Relaxed structures: YNb2Al4

In YNb2Al4, every Y atom was replaced by La, Dy, Er or Lu. Each began in the structure of YNb2Al4, and the atoms and the lattice relaxed within its symmetry.

YNb2Al4 (I4/mmm), relaxed in PBEsol (our DFT code):
{"group": "I4/mmm", "cell": {"a": 6.856, "c": 5.417}, "sites": [["Al", "8h", 0.1945, 0.1945, 0.5], ["Nb", "4d", 0, 0.5, 0.25], ["Y", "2a", 0, 0, 0]]}

YNb2Al4 (I4/mmm), relaxed in LDA+U (VASP):
{"group": "I4/mmm", "cell": {"a": 6.812, "c": 5.399}, "sites": [["Al", "8h", 0.1946, 0.1946, 0.5], ["Nb", "4d", 0, 0.5, 0.25], ["Y", "2a", 0, 0, 0]]}

YNb2Al4 (I4/mmm), relaxed in HSEsol (our DFT code):
{"group": "I4/mmm", "cell": {"a": 6.818, "c": 5.462}, "sites": [["Al", "8h", 0.1955, 0.1955, 0.5], ["Nb", "4d", 0, 0.5, 0.25], ["Y", "2a", 0, 0, 0]]}

YNb2Al4 (I4/mmm), relaxed in HSE06 (our DFT code):
{"group": "I4/mmm", "cell": {"a": 6.855, "c": 5.497}, "sites": [["Al", "8h", 0.1954, 0.1954, 0.5], ["Nb", "4d", 0, 0.5, 0.25], ["Y", "2a", 0, 0, 0]]}

YNb2Al4 (I4/mmm), relaxed in optB88-vdW (CP2K):
{"group": "I4/mmm", "cell": {"a": 6.902, "c": 5.48}, "sites": [["Al", "8h", 0.194, 0.194, 0.5], ["Nb", "4d", 0, 0.5, 0.25], ["Y", "2a", 0, 0, 0]]}

LaNb2Al4 (I4/mmm), relaxed in LDA+U (VASP):
{"group": "I4/mmm", "cell": {"a": 6.98, "c": 5.342}, "sites": [["Al", "8h", 0.1919, 0.1919, 0.5], ["La", "2a", 0, 0, 0], ["Nb", "4d", 0, 0.5, 0.25]]}

DyNb2Al4 (I4/mmm), spin-polarized, relaxed in r2SCAN (our DFT code):
{"group": "I4/mmm", "cell": {"a": 6.903, "c": 5.447}, "sites": [["Al", "8h", 0.1945, 0.1945, 0.5], ["Dy", "2a", 0, 0, 0], ["Nb", "4d", 0, 0.5, 0.25]]}

LuNb2Al4 (I4/mmm), relaxed in LDA+U (VASP):
{"group": "I4/mmm", "cell": {"a": 6.753, "c": 5.392}, "sites": [["Al", "8h", 0.1953, 0.1953, 0.5], ["Lu", "2a", 0, 0, 0], ["Nb", "4d", 0, 0.5, 0.25]]}

LuNb2Al4 (I4/mmm), relaxed in HSEsol (our DFT code):
{"group": "I4/mmm", "cell": {"a": 6.77, "c": 5.449}, "sites": [["Al", "8h", 0.1961, 0.1961, 0.5], ["Lu", "2a", 0, 0, 0], ["Nb", "4d", 0, 0.5, 0.25]]}

LuNb2Al4 (I4/mmm), relaxed in HSE06 (our DFT code):
{"group": "I4/mmm", "cell": {"a": 6.808, "c": 5.484}, "sites": [["Al", "8h", 0.1959, 0.1959, 0.5], ["Lu", "2a", 0, 0, 0], ["Nb", "4d", 0, 0.5, 0.25]]}

LuNb2Al4 (I4/mmm), relaxed in optB88-vdW (CP2K):
{"group": "I4/mmm", "cell": {"a": 6.841, "c": 5.467}, "sites": [["Al", "8h", 0.1947, 0.1947, 0.5], ["Lu", "2a", 0, 0, 0], ["Nb", "4d", 0, 0.5, 0.25]]}
